Relaxed structures from a DFT study of an ordered monolayer of the thiol C2H6S (R-SH → RS* + ½ H2, R = ethyl) on bare Mo(110)

They can include metastable forms, forms that only their symmetry keeps from distorting, and reference structures, such as a clean host or a free molecule. Many lattices were held, and may come from another functional. Learned potentials proposed many of the starting structures, and made any amorphous part.

A slab (2 C, 5 H, 12 Mo and 1 S atoms), relaxed in rev-vdW-DF2 with the first 6 atoms held:
20
Lattice="0.9076 5.1342 0 -3.6304 2.5671 0 0 0 30" pbc="T T F"
Mo -1.815 1.284 1
Mo -2.723 3.851 1
Mo 0 3.851 1
Mo 0 0 3.223
Mo -0.908 2.567 3.223
Mo -1.815 5.134 3.223
Mo -2.705 3.868 5.441
Mo -0.919 6.394 5.436
Mo -0.001 3.851 5.457
Mo -0.9 2.55 7.588
Mo -3.608 2.574 7.587
Mo -1.807 5.128 7.72
S -0.21 3.992 9.392
H -2.72 3.836 11.022
H -1.841 2.307 11.168
C -0.571 4.059 11.235
C -1.876 3.346 11.535
H -0.59 5.128 11.497
H 0.294 3.587 11.728
H -2.072 3.332 12.621

A slab (2 C, 5 H, 12 Mo and 1 S atoms), relaxed in rev-vdW-DF2 with the first 6 atoms held:
20
Lattice="0.9076 5.1342 0 -3.6304 2.5671 0 0 0 30" pbc="T T F"
Mo -1.815 1.284 1
Mo -2.723 3.851 1
Mo 0 3.851 1
Mo 0 0 3.223
Mo -0.908 2.567 3.223
Mo -1.815 5.134 3.223
Mo -1.808 1.286 5.442
Mo -0.001 3.841 5.447
Mo -2.723 3.851 5.455
Mo -0.905 2.561 7.605
Mo -1.81 5.126 7.635
Mo -2.715 7.691 7.631
S -3.172 4.163 9.462
H -1.43 1.84 10.942
H -0.418 3.32 10.903
C -0.399 2.224 11.009
H -3.294 3.234 12.34
C -3.308 4.334 12.265
H -2.265 4.691 12.275
H -0.181 2.164 13.162

A slab (2 C, 5 H, 12 Mo and 1 S atoms), relaxed in rev-vdW-DF2 with the first 6 atoms held:
20
Lattice="0.9076 5.1342 0 -3.6304 2.5671 0 0 0 30" pbc="T T F"
Mo -1.815 1.284 1
Mo -2.723 3.851 1
Mo 0 3.851 1
Mo 0 0 3.223
Mo -0.908 2.567 3.223
Mo -1.815 5.134 3.223
Mo -2.701 3.876 5.432
Mo -0.919 6.397 5.446
Mo -0.001 3.851 5.456
Mo -0.913 2.542 7.58
Mo -3.618 2.569 7.575
Mo -1.81 5.134 7.743
S -0.099 3.941 9.385
H 0.063 1.029 10.932
H -2.461 2.245 11.23
C -0.022 4.267 11.241
C -3.432 2.675 11.523
H -1.012 4.661 11.516
H 0.123 3.289 11.725
H -3.396 2.935 12.595

A slab (4 C, 10 H, 28 Mo and 2 S atoms), relaxed in rev-vdW-DF2 with the first 14 atoms held:
44
Lattice="-9.076 2.5671 0 -0.9076 -5.1342 0 0 0 30" pbc="T T F"
Mo -2.723 -3.851 1
Mo -9.076 -1.284 1
Mo -6.353 -1.284 1
Mo -3.63 -1.284 1
Mo -0.908 -1.284 1
Mo -7.261 1.283 1
Mo -4.538 1.284 1
Mo -7.261 -2.567 3.223
Mo -4.538 -2.567 3.223
Mo -1.815 -2.567 3.223
Mo -8.168 0 3.223
Mo -5.446 0 3.223
Mo -2.723 0 3.223
Mo 0 0 3.223
Mo -2.721 -3.867 5.449
Mo -9.056 -1.266 5.437
Mo -6.349 -1.305 5.439
Mo -3.616 -1.28 5.447
Mo -0.91 -1.272 5.462
Mo -7.259 1.281 5.473
Mo -4.536 1.279 5.46
Mo -4.526 -2.569 7.62
Mo -1.802 -2.585 7.613
Mo -8.126 -0.041 7.598
Mo -5.427 -0.021 7.631
Mo -9.95 -2.558 7.657
Mo -7.302 -2.546 7.652
Mo -2.716 0.003 7.654
S -5.884 -3.543 9.42
S -1.295 -1.017 9.418
H -3.083 -3.643 10.816
H -6.92 -1.111 10.868
H -1.388 -3.956 11.245
C -6.36 -3.179 11.196
C -1.725 -0.598 11.194
H -5.209 -1.343 11.284
H -2.771 -0.92 11.319
H -6.485 1.586 11.297
C -2.428 -4.252 11.46
C -6.231 -1.698 11.497
H -1.076 -1.235 11.815
H -4.783 1.337 11.816
H -2.648 -4.018 12.516
H -6.456 -1.5 12.559

A slab (4 C, 10 H, 28 Mo and 2 S atoms), relaxed in rev-vdW-DF2 with the first 14 atoms held:
44
Lattice="-9.076 2.5671 0 -0.9076 -5.1342 0 0 0 30" pbc="T T F"
Mo -2.723 -3.851 1
Mo -9.076 -1.284 1
Mo -6.353 -1.284 1
Mo -3.63 -1.284 1
Mo -0.908 -1.284 1
Mo -7.261 1.283 1
Mo -4.538 1.284 1
Mo -7.261 -2.567 3.223
Mo -4.538 -2.567 3.223
Mo -1.815 -2.567 3.223
Mo -8.168 0 3.223
Mo -5.446 0 3.223
Mo -2.723 0 3.223
Mo 0 0 3.223
Mo -2.724 -3.83 5.445
Mo -9.079 -1.312 5.437
Mo -6.336 -1.272 5.438
Mo -4.55 1.282 5.446
Mo -3.627 -1.277 5.462
Mo -0.907 -1.284 5.471
Mo -7.264 1.278 5.455
Mo -7.228 -2.553 7.636
Mo -1.767 -2.598 7.639
Mo -8.159 -0.009 7.629
Mo -5.448 -0.003 7.6
Mo -2.734 0.006 7.646
Mo -0.965 -5.081 7.651
Mo -4.558 -2.585 7.658
S -3.17 -1.614 9.414
S -7.684 1.594 9.368
H -1.735 -3.828 10.873
H -6.226 -0.253 11.149
H -5.341 1.295 11.14
H -3.479 -3.976 11.175
C -2.744 -1.938 11.204
C -7.498 1.504 11.218
H -1.824 -1.36 11.386
C -2.572 -3.421 11.466
H -8.41 -2.587 11.571
C -6.213 0.77 11.564
H -8.398 0.986 11.585
H -3.567 -1.495 11.788
H -2.379 -3.6 12.538
H -6.087 0.701 12.657

A slab (2 C, 5 H, 16 Mo and 1 S atoms), relaxed in rev-vdW-DF2 with the first 8 atoms held:
24
Lattice="5.4456 0 0 -1.8152 5.1342 0 0 0 30" pbc="T T F"
Mo 0.908 1.284 1
Mo 3.63 1.284 1
Mo 0 3.851 1
Mo 2.723 3.851 1
Mo 0 0 3.223
Mo 2.723 0 3.223
Mo -0.908 2.567 3.223
Mo 1.815 2.567 3.223
Mo 3.646 1.273 5.405
Mo 0.912 1.284 5.479
Mo 2.724 3.848 5.48
Mo -0.006 3.854 5.453
Mo 1.869 2.53 7.579
Mo 5.365 0.058 7.659
Mo -0.886 2.556 7.658
Mo 0.928 5.122 7.663
S -0.47 4.188 9.416
H -0.027 1.347 10.84
H 1.728 1.437 11.13
C -0.903 4.561 11.197
C 0.8 0.922 11.431
H 3.597 4.026 11.377
H -0.103 4.096 11.794
H 0.619 1.127 12.5

A slab (2 C, 5 H, 16 Mo and 1 S atoms), relaxed in rev-vdW-DF2 with the first 8 atoms held:
24
Lattice="-5.4456 0 0 -0.9076 -5.1342 0 0 0 30" pbc="T T F"
Mo -5.446 -3.851 1
Mo -2.723 -3.851 1
Mo -3.63 -1.284 1
Mo -0.908 -1.284 1
Mo -4.538 -2.567 3.223
Mo -1.815 -2.567 3.223
Mo -2.723 0 3.223
Mo 0 0 3.223
Mo -2.727 -3.844 5.449
Mo -3.636 -1.313 5.439
Mo -0.884 -1.258 5.437
Mo -5.445 -3.849 5.477
Mo -1.77 -2.562 7.634
Mo -5.401 -0.038 7.631
Mo -2.727 -0.014 7.611
Mo -4.597 -2.528 7.686
S -3.082 -3.595 9.361
H -0.695 -3.753 11.095
H -0.576 -0.217 11.1
C -2.855 -3.67 11.207
C -1.526 -4.334 11.526
H -3.719 -4.234 11.591
H -2.908 -2.628 11.558
H -1.381 -4.404 12.617

A slab (2 C, 5 H, 16 Mo and 1 S atoms), relaxed in rev-vdW-DF2 with the first 8 atoms held:
24
Lattice="3.6304 5.1342 0 -3.6304 2.5671 0 0 0 30" pbc="T T F"
Mo -1.815 1.284 1
Mo 0.908 1.284 1
Mo 0 3.851 1
Mo 2.723 3.851 1
Mo 0 0 3.223
Mo -0.908 2.567 3.223
Mo 1.815 2.567 3.223
Mo 0.908 5.134 3.223
Mo 0.003 3.844 5.383
Mo -2.724 3.848 5.485
Mo -0.905 6.419 5.486
Mo 1.808 6.422 5.46
Mo -0.873 2.587 7.587
Mo 1.812 2.573 7.59
Mo 0.904 5.1 7.586
Mo 0.002 7.696 7.772
S 1.614 6.555 9.366
H -0.87 6.34 10.986
H 0.049 4.841 11.231
C 1.27 6.635 11.21
H -2.4 2.577 11.445
C -0.018 5.9 11.531
H -1.48 1.057 11.701
H -0.229 5.947 12.613
